Relaxed surfaces of Rb2PtH4 (P42/mnm)

Miller indices refer to the conventional cell with roughly a = 5.9 Å, c = 8.4 Å. A slab's termination, or an adsorbate's site, needn't be the most stable one. Unless it was free, the lattice is the bulk crystal's, which may come from another functional.

A (101) slab (24 H, 6 Pt and 12 Rb atoms), relaxed in r2SCAN:
42
Lattice="5.8681 0 0 0 10.2617 0 0 0 27.9349" pbc="T T F"
Rb 5.822 0.039 8.016
Rb 2.98 5.17 8.016
H 2.88 0.448 8.163
H 4.088 2.42 8.176
H 0.054 5.578 8.163
H 4.714 7.551 8.176
Pt 2.921 1.772 9.141
Pt 0.013 6.903 9.141
H 1.745 1.112 10.099
H 2.965 3.113 10.107
H 1.189 6.242 10.099
H 5.837 8.244 10.107
Rb 0.013 3.511 10.369
Rb 2.921 8.642 10.369
Rb 2.934 1.824 12.76
Rb 0 6.955 12.76
H 5.866 2.198 13.025
H 4.706 4.221 13.009
H 2.936 7.329 13.025
H 4.096 9.352 13.009
Pt 0 3.551 13.967
Pt 2.934 8.681 13.967
H 1.162 2.88 14.926
H 0.002 4.903 14.91
H 1.772 8.011 14.926
H 2.932 10.034 14.91
Rb 0 0.146 15.175
Rb 2.934 5.277 15.175
Rb 5.855 3.59 17.566
Rb 2.947 8.721 17.566
H 4.679 0.859 17.836
H 2.903 3.988 17.827
H 4.123 5.99 17.836
H 0.031 9.119 17.827
Pt 5.855 0.198 18.794
Pt 2.947 5.329 18.794
H 5.814 1.523 19.771
H 1.78 4.681 19.759
H 2.988 6.653 19.771
H 1.154 9.812 19.759
Rb 2.888 1.931 19.919
Rb 0.046 7.062 19.919

A (201) slab (32 H, 8 Pt and 16 Rb atoms), relaxed in r2SCAN:
56
Lattice="5.8681 0 0 0 17.83 0 0 0 27.7993" pbc="T T F"
H 4.046 3.101 8.058
Rb 5.846 0.836 8.461
H 2.9 1.204 8.66
Pt 2.896 2.77 9.176
H 4.721 16.202 9.449
H 2.909 4.361 9.628
Rb 5.838 4.662 9.661
Rb 2.98 13.932 9.805
H 0.081 14.307 9.913
H 1.702 2.432 10.284
Pt 0.026 15.83 10.54
H 4.08 11.379 10.657
Rb 5.844 9.134 11.099
H 2.898 9.454 11.148
H 5.832 17.369 11.136
Rb 2.939 17.804 11.292
H 1.209 15.449 11.632
Pt 2.934 10.981 11.769
H 4.769 6.42 11.86
H 2.972 12.519 12.367
Rb 2.941 3.979 12.511
H 5.856 4.464 12.554
Rb 0.01 12.956 12.558
H 1.778 10.573 12.879
Pt 0.013 6.043 13.023
H 0.04 7.615 13.523
H 4.055 1.432 13.618
Rb 2.965 8.003 13.78
Rb 0.031 16.923 14.019
H 1.121 5.664 14.182
H 2.974 17.311 14.277
Pt 2.947 1.053 14.777
H 4.712 14.353 14.92
H 2.921 2.632 15.245
Rb 2.944 11.97 15.241
Rb 0.006 3.117 15.289
H 0.038 12.407 15.433
H 1.835 0.676 15.94
Pt 0 13.945 16.03
H 4.143 9.477 16.167
Rb 0.005 7.122 16.508
H 2.897 7.557 16.664
H 5.832 15.472 16.651
Rb 2.91 15.792 16.7
H 1.146 13.547 17.142
Pt 2.96 9.096 17.259
H 4.636 4.664 17.516
H 3.015 10.619 17.886
Rb 0.046 10.994 17.995
Rb 2.904 2.434 18.138
H 5.843 2.735 18.172
H 1.787 8.724 18.351
Pt 5.83 4.326 18.624
H 5.834 5.892 19.139
Rb 2.912 6.26 19.338
H 1.112 3.995 19.742

A (100) slab (16 H, 4 Pt and 8 Rb atoms), relaxed in r2SCAN:
28
Lattice="5.8681 0 0 0 8.4184 0 0 0 27.0343" pbc="T T F"
H 4.058 4.209 8.08
Rb 5.858 2.241 9.138
Rb 5.858 6.177 9.138
H 2.918 2.559 9.216
Pt 2.91 4.209 9.25
H 2.918 5.86 9.216
H 1.719 4.209 10.408
H 4.785 0 10.748
Pt 0.024 0 11.973
H 0.025 1.648 11.982
H 0.025 6.77 11.982
Rb 2.96 2.089 12.081
Rb 2.96 6.329 12.081
H 1.126 0 13.199
H 4.06 4.209 13.836
Rb 0.026 2.12 14.953
Rb 0.026 6.298 14.953
H 2.959 2.561 15.052
Pt 2.958 4.209 15.061
H 2.959 5.857 15.052
H 1.851 4.209 16.286
H 4.653 0 16.626
Pt 5.844 0 17.784
H 5.852 1.65 17.819
H 5.852 6.768 17.819
Rb 2.924 1.968 17.896
Rb 2.924 6.45 17.896
H 1.124 0 18.954

A (112) slab (32 H, 8 Pt and 16 Rb atoms), relaxed in r2SCAN:
56
Lattice="8.2987 0 0 0 11.8211 0 0 0 27.1137" pbc="T T F"
H 0 4.832 8.129
H 0 7.07 8.082
H 0 10.812 8.082
Rb 1.924 8.96 9.122
Rb 6.375 8.96 9.122
Rb 1.938 3.004 9.201
Rb 6.361 3.004 9.201
Pt 0 0.095 9.287
H 1.651 0.081 9.254
H 6.648 0.081 9.254
Pt 0 5.977 9.299
H 0 7.194 10.432
H 0 1.258 10.478
H 0 4.809 10.486
H 4.149 7.886 10.739
H 4.149 1.907 10.827
H 4.149 4.248 10.791
Pt 4.149 3.091 11.974
H 2.501 8.99 11.988
Pt 4.149 8.985 11.977
H 5.798 8.99 11.988
Rb 2.081 0.105 12.144
Rb 6.218 0.105 12.144
Rb 2.095 6.066 12.105
Rb 6.203 6.066 12.105
H 4.149 4.262 13.134
H 4.149 1.948 13.157
H 4.149 10.073 13.208
H 0 4.999 13.906
H 0 1.304 13.956
H 0 10.811 13.979
Rb 2.068 3.146 14.97
Rb 6.23 3.146 14.97
Rb 2.054 9.007 15.008
Rb 6.245 9.007 15.008
Pt 0 0.16 15.14
Pt 0 6.088 15.137
H 1.649 6.083 15.126
H 6.65 6.083 15.126
H 0 1.344 16.287
H 0 10.825 16.323
H 0 7.187 16.374
H 4.149 1.994 16.636
H 4.149 10.264 16.627
H 4.149 7.878 16.682
Pt 4.149 3.156 17.826
Pt 4.149 9.096 17.815
Rb 2.211 0.247 17.913
Rb 6.087 0.247 17.913
H 2.499 3.17 17.86
H 5.8 3.17 17.86
Rb 2.225 6.112 17.992
Rb 6.073 6.112 17.992
H 4.149 4.261 19.032
H 4.149 8.003 19.032
H 4.149 10.241 18.985
